Relaxed structures from a DFT study of Al on Sc's site paired with one Sc vacancy in Al3Sc (Pm-3m)

They can include metastable forms and reference structures, such as a clean host or a free molecule. Learned potentials proposed many of the starting structures, and made any amorphous part.

A periodic cell (Al82Sc25), relaxed in r2SCAN:
107
Lattice="12.2599 0 0 0 12.2599 0 0 0 12.2599" pbc="T T T"
Al 1.996 1.999 0.012
Al 10.261 2 0.012
Al 6.129 2.053 0
Sc 4.077 4.08 0.006
Sc 8.181 4.079 0.006
Al 2.05 6.132 0.001
Al 10.208 6.132 0.001
Sc 4.077 8.184 0.007
Sc 8.181 8.184 0.007
Al 6.129 10.211 0.001
Al 1.995 10.266 0.012
Al 10.262 10.265 0.012
Al 12.258 0.004 0.06
Al 6.129 0.002 2.047
Al 4.074 2.028 2.044
Al 8.184 2.028 2.044
Al 2.025 4.077 2.044
Al 6.129 4.085 2.043
Al 10.233 4.077 2.044
Al -0.001 6.132 2.047
Al 4.082 6.132 2.043
Al 8.176 6.132 2.043
Al 2.025 8.187 2.044
Al 6.129 8.179 2.043
Al 10.233 8.187 2.044
Al 4.073 10.236 2.044
Al 8.184 10.236 2.044
Al 1.984 0.002 2.055
Al 10.274 0.002 2.056
Al -0.001 1.988 2.056
Al -0.001 10.277 2.055
Sc 4.096 0.002 4.086
Sc 8.162 0.002 4.086
Al 1.974 1.977 4.073
Al 6.129 2.048 4.086
Al 10.284 1.977 4.074
Sc -0.001 4.099 4.086
Sc 4.078 4.08 4.078
Sc 8.18 4.081 4.078
Al 2.045 6.132 4.086
Al 6.129 6.132 4.082
Al 10.213 6.132 4.086
Sc -0.001 8.164 4.086
Sc 4.078 8.183 4.077
Sc 8.18 8.183 4.078
Al 6.129 10.216 4.086
Al 1.973 10.288 4.073
Al 10.284 10.287 4.073
Al 1.988 0.002 6.072
Al 6.129 0.002 6.132
Al 10.27 0.002 6.072
Al -0.001 1.991 6.072
Al 4.074 2.035 6.119
Al 8.184 2.035 6.119
Al 2.033 4.077 6.119
Al 6.129 4.082 6.128
Al 10.226 4.077 6.119
Al -0.001 6.132 6.132
Al 4.079 6.132 6.128
Al 8.179 6.132 6.128
Al 2.032 8.187 6.119
Al 6.129 8.182 6.128
Al 10.226 8.187 6.119
Al 4.074 10.229 6.119
Al 8.184 10.229 6.119
Al -0.001 10.273 6.072
Sc -0.001 0.002 8.154
Sc 4.082 0.002 8.175
Sc 8.176 0.002 8.175
Al 2.022 2.025 8.169
Al 6.129 2.044 8.168
Al 10.235 2.025 8.169
Sc -0.001 4.085 8.175
Sc 4.069 4.071 8.17
Sc 8.189 4.071 8.17
Al 2.042 6.132 8.168
Al 6.129 6.132 8.173
Al 10.216 6.132 8.168
Sc -0.001 8.179 8.174
Sc 4.069 8.193 8.17
Sc 8.19 8.193 8.17
Al 2.022 10.239 8.169
Al 6.129 10.219 8.168
Al 10.236 10.238 8.169
Al 6.129 0.002 10.207
Al 4.074 2.037 10.224
Al 8.184 2.037 10.223
Al 2.034 4.077 10.223
Al 6.129 4.086 10.213
Al 10.224 4.077 10.223
Al -0.001 6.132 10.207
Al 4.083 6.132 10.213
Al 8.175 6.132 10.213
Al 2.034 8.187 10.224
Al 6.129 8.178 10.213
Al 10.224 8.187 10.224
Al 4.074 10.227 10.224
Al 8.184 10.226 10.224
Al 1.991 0.002 10.264
Al 10.266 0.002 10.263
Al -0.001 1.995 10.263
Al -0.001 10.269 10.264
Sc 4.12 0.002 12.257
Sc 8.138 0.002 12.257
Sc -0.001 4.123 12.257
Al 6.129 6.132 12.257
Sc -0.001 8.14 12.257

A periodic cell (Al82Sc25), relaxed in r2SCAN:
107
Lattice="12.2599 0 0 0 12.2599 0 0 0 12.2599" pbc="T T T"
Sc 4.112 0.008 0.008
Sc 8.148 0.008 0.008
Al 12.259 0.026 0.025
Al 2.001 2.017 0.006
Al 10.259 2.018 0.006
Al 6.13 2.052 0.004
Sc 4.087 4.086 -0.001
Al 2.041 6.121 0.008
Al 6.13 6.131 0.004
Al 10.22 6.121 0.008
Sc 4.077 8.168 0.008
Sc 8.183 8.168 0.008
Al 6.13 10.211 0.001
Al 2 10.259 0.002
Al 10.26 10.258 0.002
Al 2 0.006 2.017
Al 10.26 0.006 2.018
Al 4.072 2.045 2.045
Al 8.188 2.045 2.045
Al 6.13 4.086 2.041
Al 2.024 8.17 2.044
Al 6.13 8.169 2.043
Al 10.236 8.17 2.044
Al 4.076 10.226 2.035
Al 8.184 10.226 2.035
Al 0 10.252 2.002
Al 6.13 0.004 2.052
Al 0 2.054 2.054
Al 1.982 4.083 2.087
Al 10.278 4.083 2.087
Al 0 6.075 2.103
Al 4.076 6.12 2.053
Al 8.184 6.12 2.053
Sc 4.087 -0.001 4.086
Sc 8.174 -0.001 4.086
Al 6.13 2.041 4.086
Al 1.983 2.087 4.083
Al 10.278 2.088 4.083
Sc 4.089 4.078 4.078
Sc 8.172 4.078 4.078
Al 1.993 6.077 4.086
Al 6.13 6.131 4.082
Al 10.268 6.077 4.086
Sc 0 8.183 4.084
Sc 4.081 8.181 4.078
Sc 8.18 8.181 4.078
Al 2.037 10.224 4.079
Al 6.13 10.216 4.087
Al 10.223 10.223 4.079
Sc 0 12.247 4.119
Al 2.041 0.008 6.12
Al 6.13 0.004 6.13
Al 10.22 0.008 6.12
Al 0 2.104 6.074
Al 4.076 2.053 6.119
Al 8.184 2.053 6.119
Al 1.993 4.087 6.077
Al 6.13 4.082 6.131
Al 10.268 4.087 6.077
Al 0 6.074 6.074
Al 4.075 6.119 6.118
Al 8.186 6.119 6.118
Al 2.034 8.163 6.119
Al 6.13 8.172 6.13
Al 10.226 8.162 6.119
Al 0 10.208 6.13
Al 4.083 10.216 6.13
Al 8.177 10.216 6.13
Sc 0 12.258 8.14
Sc 4.077 0.008 8.167
Sc 8.184 0.008 8.167
Al 2.025 2.044 8.17
Al 6.13 2.043 8.169
Al 10.236 2.044 8.17
Sc 0 4.084 8.183
Sc 4.081 4.078 8.181
Sc 8.18 4.078 8.181
Al 2.034 6.119 8.162
Al 6.13 6.13 8.172
Al 10.226 6.119 8.162
Sc 0 8.173 8.173
Sc 4.07 8.173 8.172
Sc 8.191 8.173 8.172
Al 2.033 10.224 8.178
Al 6.13 10.215 8.173
Al 10.227 10.224 8.178
Al 6.13 0.001 10.21
Al 4.077 2.035 10.225
Al 8.184 2.035 10.225
Al 2.037 4.079 10.223
Al 6.13 4.087 10.216
Al 10.223 4.08 10.223
Al 0 6.13 10.208
Al 4.083 6.13 10.216
Al 8.177 6.13 10.216
Al 2.033 8.179 10.224
Al 6.13 8.174 10.215
Al 10.227 8.179 10.224
Al 4.077 10.226 10.226
Al 8.184 10.226 10.226
Al 2 0.002 10.258
Al 10.26 0.002 10.258
Al 0 2.003 10.252
Al 0 10.257 10.256
Sc 0 4.119 12.247
Sc 8.174 4.086 12.259
Sc 0 8.14 12.258

A periodic cell (Al82Sc25), relaxed in r2SCAN:
107
Lattice="12.2599 0 0 0 12.2599 0 0 0 12.2599" pbc="T T T"
Al 2.017 2.005 0.029
Al 10.242 2.005 0.029
Al 6.129 2.051 -0.001
Sc 4.08 4.077 0.005
Sc 8.179 4.077 0.006
Al 2.045 6.122 0
Al 6.13 6.126 0.002
Al 10.214 6.122 0
Sc 0 8.14 0.007
Sc 4.078 8.176 0.009
Sc 8.181 8.176 0.009
Al 6.13 10.206 0.005
Al 1.992 10.27 0.011
Al 10.267 10.269 0.011
Al 12.258 0.13 0.118
Al 2.003 0.026 2.043
Al 10.256 0.026 2.043
Al 4.1 2.028 2.043
Al 8.159 2.028 2.043
Al 2.014 4.036 2.043
Al 10.245 4.036 2.043
Al 6.13 4.087 2.043
Al 0 6.093 2.043
Al 4.074 6.121 2.043
Al 8.185 6.121 2.043
Al 2.026 8.183 2.043
Al 6.13 8.166 2.043
Al 10.233 8.183 2.043
Al 4.059 10.237 2.043
Al 8.2 10.237 2.043
Al 0 10.309 2.043
Al 6.129 12.257 2.043
Al 0 0.131 3.968
Al 2.019 2.005 4.057
Al 10.241 2.005 4.057
Al 6.13 2.051 4.086
Sc 0 4.097 4.091
Sc 4.081 4.077 4.08
Sc 8.179 4.077 4.08
Al 2.046 6.122 4.085
Al 6.13 6.126 4.083
Al 10.214 6.122 4.085
Sc 0 8.141 4.078
Sc 4.078 8.176 4.076
Sc 8.181 8.176 4.077
Al 6.13 10.206 4.081
Al 1.992 10.27 4.075
Al 10.267 10.27 4.075
Sc 4.125 12.257 4.087
Sc 8.134 12.257 4.087
Al 2.004 0.001 6.077
Al 10.255 0.001 6.078
Al 0 2 6.074
Al 4.07 2.034 6.118
Al 8.189 2.034 6.118
Al 2.036 4.079 6.121
Al 6.13 4.08 6.13
Al 10.223 4.079 6.121
Al 0 6.13 6.136
Al 4.077 6.128 6.13
Al 8.182 6.128 6.13
Al 2.032 8.184 6.116
Al 6.13 8.176 6.131
Al 10.227 8.183 6.116
Al 4.072 10.221 6.118
Al 8.187 10.222 6.118
Al 0 10.284 6.051
Al 6.13 12.258 6.136
Sc 0 0.008 8.173
Al 2.031 2.024 8.173
Al 6.13 2.042 8.173
Al 10.229 2.024 8.173
Sc 0 4.077 8.173
Sc 4.069 4.069 8.173
Sc 8.191 4.069 8.173
Al 2.039 6.131 8.173
Al 6.13 6.129 8.173
Al 10.22 6.131 8.173
Sc 0 8.182 8.172
Sc 4.064 8.191 8.173
Sc 8.196 8.191 8.173
Al 2.022 10.239 8.173
Al 6.13 10.211 8.173
Al 10.237 10.239 8.173
Sc 4.087 12.255 8.173
Sc 8.172 12.255 8.173
Al 4.07 2.034 10.227
Al 8.189 2.035 10.227
Al 2.036 4.078 10.224
Al 6.13 4.08 10.216
Al 10.223 4.079 10.225
Al 0 6.13 10.209
Al 4.077 6.128 10.215
Al 8.182 6.129 10.216
Al 2.032 8.184 10.229
Al 6.13 8.176 10.214
Al 10.227 8.184 10.229
Al 4.072 10.222 10.227
Al 8.187 10.221 10.227
Al 6.13 12.258 10.21
Al 2.004 0.001 10.268
Al 10.255 0.001 10.268
Al 0 2 10.272
Al 0 10.284 10.294
Sc 0 4.098 12.255
Sc 4.125 12.257 12.258
Sc 8.134 12.257 12.258

A periodic cell (Al82Sc25), relaxed in r2SCAN:
107
Lattice="12.2599 0 0 0 12.2599 0 0 0 12.2599" pbc="T T T"
Al 10.259 2.001 0.015
Al 6.122 2.053 0.013
Sc 4.08 4.082 0.001
Sc 8.177 4.079 0.008
Al 2.052 6.123 0.013
Al 6.13 6.132 0.003
Al 10.208 6.129 0.004
Sc 4.078 8.178 0.008
Sc 8.184 8.186 0.012
Al 6.128 10.21 0.004
Al 1.998 10.261 0.015
Al 10.263 10.264 0.014
Al 12.251 12.253 0.027
Al 1.993 0.02 2.007
Al 6.123 0.003 2.045
Al 0.018 1.995 2.007
Al 8.183 2.024 2.039
Al 6.125 4.088 2.045
Al 10.233 4.076 2.042
Al 0.001 6.125 2.046
Al 4.087 6.127 2.045
Al 8.174 6.132 2.045
Al 2.022 8.185 2.039
Al 6.131 8.175 2.045
Al 10.242 8.192 2.047
Al 4.074 10.235 2.041
Al 8.19 10.244 2.046
Al 10.281 0.004 2.051
Al 4.043 2.036 2.056
Al 2.034 4.045 2.057
Al 0.002 10.282 2.051
Al 0.174 0.177 4.048
Sc 8.142 0.01 4.087
Al 6.097 2.046 4.086
Al 10.28 1.992 4.079
Sc 4.085 4.086 4.078
Sc 8.178 4.074 4.077
Sc 12.253 4.1 4.083
Al 2.045 6.098 4.086
Al 6.132 6.134 4.082
Al 10.21 6.133 4.084
Sc 0.008 8.143 4.087
Sc 4.072 8.18 4.077
Sc 8.184 8.185 4.078
Al 6.131 10.212 4.084
Al 1.989 10.282 4.079
Al 10.309 10.311 4.074
Sc 4.098 12.254 4.082
Al 2.009 0.022 6.101
Al 6.123 0 6.131
Al 10.271 0.003 6.076
Al 0.02 2.01 6.101
Al 4.049 2.037 6.105
Al 8.18 2.035 6.121
Al 2.036 4.05 6.105
Al 6.127 4.085 6.127
Al 10.222 4.076 6.119
Al -0.001 6.125 6.131
Al 4.083 6.128 6.127
Al 8.176 6.131 6.125
Al 2.034 8.182 6.121
Al 6.129 8.178 6.125
Al 10.228 8.191 6.115
Al 4.075 10.223 6.118
Al 8.189 10.23 6.115
Al 0.001 10.272 6.076
Sc 4.078 0 8.172
Sc 8.176 -0.001 8.175
Al 2.027 2.028 8.198
Al 6.121 2.043 8.157
Al 10.234 2.025 8.158
Sc 4.069 4.07 8.172
Sc 8.186 4.069 8.17
Sc 12.259 4.079 8.172
Al 2.041 6.123 8.157
Al 6.128 6.13 8.168
Al 10.216 6.129 8.165
Sc 4.068 8.188 8.17
Sc 8.191 8.193 8.166
Sc 12.258 8.178 8.175
Al 2.023 10.235 8.158
Al 6.127 10.218 8.165
Al 10.235 10.236 8.166
Sc 12.257 12.258 8.179
Al 6.125 0.002 10.207
Al 4.078 2.039 10.223
Al 8.176 2.038 10.224
Al 2.038 4.08 10.223
Al 6.127 4.081 10.213
Al 10.223 4.075 10.222
Al 0 6.127 10.206
Al 4.079 6.129 10.213
Al 8.177 6.131 10.213
Al 2.037 8.178 10.224
Al 6.13 8.178 10.213
Al 10.221 8.185 10.224
Al 4.073 10.225 10.223
Al 8.184 10.222 10.224
Al 1.999 0 10.265
Al 10.258 0.003 10.263
Al 12.258 2.001 10.264
Al 0.001 10.259 10.263
Al 2.004 2.006 12.24
Sc 4.121 0.001 12.257
Sc 8.137 0 12.254
Sc 0 4.122 12.257
Sc 12.259 8.137 12.254

A periodic cell (Al82Sc25), relaxed in r2SCAN:
107
Lattice="12.2599 0 0 0 12.2599 0 0 0 12.2599" pbc="T T T"
Sc 4.113 0.008 0.003
Sc 8.144 0.011 0.007
Al 10.263 2.016 0.015
Al 6.122 2.053 0.014
Al 2.04 6.121 0.018
Al 6.128 6.133 0.004
Al 10.218 6.12 0.011
Sc 4.075 8.17 0.008
Sc 8.184 8.166 0.012
Al 6.128 10.212 0.005
Al 2.008 10.263 0.011
Al 10.249 10.256 0.003
Al 12.255 12.256 0.003
Al 1.996 0.033 2.021
Al 10.258 0.009 2.012
Al 0.018 2.017 2.007
Al 8.184 2.048 2.039
Al 2.016 4.058 2.045
Al 6.123 4.087 2.04
Al 2.023 8.177 2.039
Al 6.129 8.175 2.045
Al 10.238 8.167 2.047
Al 4.08 10.23 2.037
Al 8.179 10.228 2.037
Al 12.257 10.258 2.004
Al 6.125 0.003 2.053
Al 4.044 2.044 2.056
Al 10.275 4.081 2.082
Al 0.002 6.079 2.096
Al 4.076 6.124 2.052
Al 8.186 6.117 2.055
Sc 8.173 0.01 4.085
Al 6.096 2.043 4.086
Al 10.283 2.087 4.081
Al 0.183 3.891 4.067
Sc 4.09 4.088 4.079
Sc 8.15 4.073 4.078
Al 1.998 6.075 4.087
Al 6.13 6.137 4.081
Al 10.293 6.052 4.086
Sc 0.007 8.204 4.084
Sc 4.07 8.184 4.078
Sc 8.182 8.179 4.078
Al 6.131 10.216 4.087
Al 10.217 10.226 4.08
Al 2.037 10.261 4.082
Sc 4.088 12.256 4.083
Sc 12.257 12.257 4.117
Al 2.047 0.036 6.11
Al 6.125 0 6.127
Al 10.216 0.01 6.119
Al 4.048 2.047 6.106
Al 0.017 2.08 6.122
Al 8.179 2.057 6.122
Al 2.014 4.07 6.117
Al 6.124 4.084 6.131
Al 10.265 4.086 6.085
Al -0.001 6.076 6.079
Al 4.073 6.126 6.12
Al 8.19 6.117 6.116
Al 2.032 8.168 6.122
Al 6.129 8.178 6.127
Al 10.228 8.162 6.116
Al -0.001 10.218 6.13
Al 4.087 10.222 6.128
Al 8.174 10.217 6.126
Sc 12.257 0.002 8.141
Sc 4.079 0.008 8.171
Sc 8.179 0.012 8.165
Al 2.028 2.039 8.2
Al 6.122 2.045 8.159
Al 10.233 2.049 8.161
Sc 4.074 4.079 8.178
Sc 8.177 4.082 8.182
Sc 12.258 4.088 8.212
Al 2.031 6.122 8.153
Al 6.126 6.132 8.169
Al 10.225 6.121 8.158
Sc 4.067 8.177 8.171
Sc 8.192 8.173 8.167
Sc 12.257 8.178 8.175
Al 2.036 10.233 8.166
Al 6.129 10.217 8.165
Al 10.223 10.228 8.173
Al 6.128 0.008 10.21
Al 4.079 2.034 10.225
Al 8.175 2.037 10.225
Al 2.042 4.081 10.225
Al 6.125 4.087 10.215
Al 10.216 4.079 10.224
Al 0.001 6.138 10.21
Al 4.081 6.13 10.215
Al 8.174 6.134 10.215
Al 2.034 8.187 10.224
Al 6.13 8.171 10.214
Al 10.221 8.183 10.223
Al 4.072 10.228 10.223
Al 8.185 10.226 10.224
Al 2.009 -0.001 10.252
Al 10.25 0.005 10.253
Al 12.257 1.998 10.253
Al -0.001 10.26 10.254
Al 2 2.008 12.24
Sc -0.001 4.12 12.224
Sc 4.083 4.087 12.258
Sc 8.171 4.089 12.258
Sc 12.257 8.146 12.257

A periodic cell (Al82Sc25), relaxed in r2SCAN:
107
Lattice="12.2599 0 0 0 12.2599 0 0 0 12.2599" pbc="T T T"
Al 6.127 2.052 0.007
Sc 8.164 4.085 0.001
Al 2.048 6.121 0.012
Al 6.129 6.134 0.003
Al 10.204 6.13 0.007
Sc 4.074 8.169 0.015
Sc 8.185 8.173 0.023
Al 6.131 10.205 0.005
Al 10.243 10.246 0.011
Al 2.012 10.254 0.007
Al 12.237 12.233 0.006
Al 12.213 2.025 1.913
Al 6.135 0.01 2.041
Al 8.207 2.031 2.039
Al 6.129 4.075 2.039
Al 10.25 4.082 2.032
Al 4.075 6.123 2.05
Al 2.022 8.193 2.045
Al 6.13 8.175 2.05
Al 4.08 10.23 2.028
Al 8.19 10.238 2.045
Al 12.252 10.267 2.031
Al 1.988 12.24 1.966
Al 10.28 12.251 2.033
Al 4.031 2.029 2.061
Al 1.977 4.067 2.067
Al 0.009 6.097 2.066
Al 8.188 6.117 2.054
Al 10.249 8.175 2.052
Sc 1.741 1.911 4.046
Sc 8.186 0.01 4.087
Al 6.138 2.04 4.085
Al 10.421 1.97 4.066
Sc 4.12 4.093 4.076
Sc 8.191 4.058 4.077
Al 12.212 4.089 4.066
Al 2.02 6.094 4.085
Al 6.143 6.136 4.08
Al 10.262 6.099 4.087
Sc 0.017 8.191 4.086
Sc 4.068 8.2 4.078
Sc 8.192 8.183 4.078
Al 6.149 10.214 4.089
Al 10.306 10.3 4.073
Al 1.949 10.37 4.069
Sc 4.127 12.229 4.086
Al 6.135 0.007 6.137
Al 10.285 0 6.09
Al 4.016 2.035 6.093
Al 8.211 2.039 6.12
Al 1.973 4.05 6.08
Al 6.128 4.073 6.129
Al 10.248 4.081 6.126
Al 0.009 6.088 6.104
Al 4.07 6.121 6.119
Al 8.193 6.117 6.116
Al 2.028 8.191 6.115
Al 6.13 8.179 6.122
Al 10.242 8.176 6.112
Al 4.081 10.224 6.135
Al 8.193 10.23 6.119
Al 12.258 10.269 6.099
Al 12.217 2.075 6.201
Al 2.017 12.246 6.151
Sc 4.092 0.001 8.19
Sc 8.178 0.005 8.174
Al 2.022 2.036 8.182
Al 6.126 2.042 8.161
Al 10.235 2.036 8.185
Sc 4.073 4.073 8.175
Sc 8.176 4.074 8.17
Sc 12.247 4.106 8.246
Al 2.037 6.12 8.154
Al 6.127 6.132 8.165
Al 10.214 6.129 8.157
Sc 0 8.173 8.178
Sc 4.063 8.178 8.159
Sc 8.199 8.183 8.152
Al 2.033 10.232 8.177
Al 6.132 10.211 8.161
Al 10.229 10.229 8.176
Sc 12.251 12.245 8.199
Al 4.082 2.04 10.222
Al 8.159 2.039 10.222
Al 2.054 4.086 10.222
Al 6.127 4.095 10.21
Al 10.197 4.083 10.222
Al 4.089 6.133 10.211
Al 8.165 6.137 10.211
Al 12.253 6.15 10.208
Al 2.041 8.177 10.223
Al 6.129 8.17 10.21
Al 10.214 8.188 10.223
Al 4.076 10.214 10.222
Al 8.184 10.218 10.223
Al 6.134 12.255 10.207
Al 2.011 0.001 10.262
Al 10.243 -0.001 10.266
Al 0.001 1.996 10.264
Al 0 10.251 10.269
Sc 4.131 0 12.242
Sc 12.247 4.143 12.19
Sc 8.136 0.003 12.257
Al 2.01 2.018 12.255
Al 10.248 2.015 12.252
Sc 4.088 4.087 12.254
Sc 12.258 8.136 12.255

A periodic cell (Al82Sc25), relaxed in r2SCAN:
107
Lattice="12.2599 0 0 0 12.2599 0 0 0 12.2599" pbc="T T T"
Sc 8.134 0.006 0.001
Al 6.127 2.055 0.008
Sc 8.164 4.093 0
Al 2.049 6.129 0.002
Al 6.132 6.14 0.004
Al 10.211 6.131 0.007
Sc 4.074 8.176 0.015
Sc 8.186 8.177 0.025
Al 6.129 10.209 0.004
Al 2.014 10.26 0.017
Al 10.247 10.252 0.013
Al 12.197 1.971 1.894
Al 1.978 0.001 2.027
Al 6.131 0.013 2.044
Al 8.211 2.043 2.04
Al 2.013 4.116 2.004
Al 6.135 4.081 2.036
Al 4.084 6.125 2.038
Al 2.02 8.161 2.048
Al 6.131 8.173 2.05
Al 4.076 10.233 2.039
Al 8.187 10.239 2.047
Al 0.003 10.259 2.027
Al 10.249 12.253 1.999
Al 4.033 2.038 2.055
Al 10.293 4.087 2.071
Al 8.191 6.118 2.054
Al 12.257 6.077 2.08
Al 10.252 8.173 2.054
Sc 1.75 2.1 4.027
Al 12.188 12.229 4.046
Sc 8.18 0.02 4.089
Al 6.137 2.049 4.084
Al 10.409 2.093 4.079
Sc 4.113 4.11 4.074
Sc 8.195 4.071 4.077
Al 1.968 6.009 4.087
Al 6.146 6.13 4.082
Al 10.29 6.064 4.087
Sc 0.017 8.155 4.088
Sc 4.073 8.166 4.079
Sc 8.189 8.179 4.08
Al 6.145 10.21 4.088
Al 10.262 10.245 4.085
Al 2.011 10.27 4.08
Sc 4.133 12.244 4.084
Al 1.965 0.025 6.078
Al 6.129 0.012 6.134
Al 10.255 0.005 6.126
Al 4.011 2.047 6.09
Al 8.213 2.052 6.119
Al 1.995 4.079 6.129
Al 6.132 4.075 6.133
Al 10.281 4.085 6.096
Al 4.074 6.12 6.129
Al 8.194 6.115 6.118
Al 12.257 6.076 6.1
Al 2.03 8.16 6.115
Al 6.13 8.176 6.123
Al 10.24 8.172 6.115
Al 4.071 10.225 6.123
Al 8.189 10.228 6.121
Al 0.006 10.257 6.106
Al 12.223 2.015 6.187
Sc 4.078 0.004 8.175
Sc 8.177 0.009 8.174
Al 2.019 2.031 8.18
Al 6.125 2.045 8.159
Al 10.237 2.039 8.184
Sc 4.08 4.074 8.184
Sc 8.179 4.076 8.175
Sc 12.249 4.097 8.228
Al 2.036 6.121 8.16
Al 6.129 6.134 8.163
Al 10.219 6.129 8.164
Sc -0.001 8.185 8.178
Sc 4.062 8.183 8.159
Sc 8.196 8.184 8.156
Al 2.031 10.236 8.166
Al 6.128 10.216 8.165
Al 10.223 10.228 8.172
Sc 12.248 12.237 8.218
Al 4.082 2.037 10.22
Al 8.16 2.045 10.223
Al 2.048 4.082 10.222
Al 6.131 4.096 10.209
Al 10.203 4.088 10.224
Al 4.084 6.14 10.21
Al 8.172 6.139 10.212
Al 12.257 6.146 10.208
Al 2.041 8.185 10.223
Al 6.129 8.178 10.212
Al 10.216 8.182 10.225
Al 4.08 10.22 10.221
Al 8.178 10.22 10.225
Al 6.129 12.255 10.207
Al 10.244 0.001 10.274
Al 0.002 2.005 10.27
Al 12.257 10.243 10.264
Al 2.017 12.257 10.262
Sc 4.125 0.002 12.248
Al 10.24 2.027 12.245
Sc 4.101 4.093 12.241
Sc 12.25 4.14 12.208
Al 2.017 2.015 12.255
Sc 0 8.148 12.256
Al 12.257 12.232 12.254

A periodic cell (Al82Sc25), relaxed in r2SCAN:
107
Lattice="12.2599 0 0 0 12.2599 0 0 0 12.2599" pbc="T T T"
Al 2.005 2.019 0.031
Al 6.134 2.055 0.009
Al 2.048 6.12 0.013
Al 6.129 6.139 0.007
Al 10.21 6.13 0.011
Sc 4.071 8.172 0.021
Sc 8.188 8.173 0.023
Al 6.13 10.205 0.007
Al 10.246 10.249 0.015
Al 2.019 10.258 0.018
Al 0.011 12.254 0.004
Al 6.144 0.008 2.041
Al 10.24 0 1.953
Al 4.059 2.037 2.048
Al 8.231 2.043 2.04
Al 12.185 2.016 1.968
Al 6.141 4.083 2.036
Al 10.223 4.077 1.995
Al 4.079 6.123 2.046
Al 10.252 8.175 2.046
Al 4.081 10.236 2.035
Al 8.189 10.236 2.042
Al 12.258 10.276 2.025
Al 1.989 12.246 2.008
Al 1.985 4.093 2.054
Al 0.003 6.078 2.07
Al 8.187 6.12 2.05
Al 2.018 8.18 2.051
Al 6.131 8.175 2.053
Sc 1.848 2.004 4.034
Sc 8.194 0.011 4.086
Al 11.965 0.201 4.051
Al 6.174 2.045 4.087
Al 11.989 3.86 4.059
Sc 4.143 4.103 4.075
Sc 8.202 4.07 4.08
Al 1.977 6.029 4.086
Al 6.149 6.137 4.081
Al 10.274 6.078 4.089
Sc 0.013 8.175 4.088
Sc 4.07 8.187 4.079
Sc 8.197 8.18 4.081
Al 6.152 10.211 4.089
Al 10.274 10.27 4.082
Al 1.956 10.362 4.073
Sc 4.159 12.238 4.085
Al 1.984 0.007 6.103
Al 6.142 0.005 6.138
Al 4.038 2.041 6.1
Al 8.231 2.042 6.121
Al 12.199 2.029 6.13
Al 1.978 4.066 6.087
Al 6.139 4.078 6.133
Al 0.006 6.074 6.107
Al 4.072 6.119 6.123
Al 8.192 6.12 6.122
Al 2.026 8.179 6.114
Al 6.131 8.178 6.121
Al 10.243 8.175 6.122
Al 4.075 10.228 6.129
Al 8.19 10.226 6.126
Al 0.002 10.274 6.111
Al 10.232 0.006 6.163
Al 10.234 4.074 6.16
Al 2.018 2.034 8.146
Sc 4.088 0.004 8.184
Sc 8.175 0.003 8.186
Al 6.132 2.043 8.16
Al 10.234 2.034 8.203
Sc 4.08 4.073 8.179
Sc 8.176 4.077 8.181
Sc 12.253 4.089 8.238
Al 2.037 6.117 8.153
Al 6.128 6.133 8.162
Al 10.222 6.127 8.157
Sc 0.005 8.181 8.184
Sc 4.059 8.18 8.155
Sc 8.2 8.181 8.158
Al 2.035 10.237 8.169
Al 6.129 10.212 8.161
Al 10.227 10.227 8.173
Sc 12.253 12.248 8.219
Al 4.083 2.04 10.221
Al 8.16 2.041 10.224
Al 2.053 4.076 10.221
Al 6.127 4.095 10.209
Al 10.201 4.086 10.222
Al 4.084 6.136 10.211
Al 8.171 6.138 10.212
Al 12.257 6.145 10.208
Al 2.045 8.182 10.225
Al 6.126 8.173 10.211
Al 10.219 8.184 10.226
Al 4.077 10.216 10.222
Al 8.184 10.218 10.225
Al 6.131 12.256 10.207
Al 2.021 0.008 10.262
Al 10.246 0 10.275
Al 0.005 2.001 10.267
Al 0.001 10.254 10.275
Sc 4.133 0.003 12.243
Al 10.248 2.021 12.24
Sc 4.097 4.089 12.248
Sc 8.159 4.093 12.249
Sc 12.251 4.136 12.194
Sc 8.132 0.002 12.25
Sc 0.004 8.143 12.255
